Relaxed structures from a DFT study of a free-standing (210) film of 9 cation layers cut from rock salt (Fm-3m) MgO; bare

They can include metastable forms, forms that only their symmetry keeps from distorting, and reference structures, such as a clean host or a free molecule. Many lattices were held, and may come from another functional. Learned potentials proposed many of the starting structures, and made any amorphous part.

A film (9 Mg and 9 O atoms), relaxed in r2SCAN+rVV10:
18
Lattice="4.1869 0 0 2.0934 4.6811 0 0 0 21.5" pbc="T T F"
O 4.186 1.712 6.988
Mg 2.093 1.673 7.074
Mg 4.186 0.024 8.026
O 4.186 4.663 8.011
O 2.093 2.809 8.784
Mg 4.186 2.807 8.757
Mg 2.093 0.912 9.848
O 4.186 0.934 9.848
Mg 2.093 3.744 10.75
O 4.186 3.744 10.75
O 2.093 1.872 11.652
Mg 4.186 1.894 11.652
O 2.093 4.678 12.716
Mg 4.186 4.68 12.743
Mg 2.093 2.782 13.474
O 4.186 2.824 13.489
Mg 4.186 1.133 14.426
O 2.093 1.094 14.512
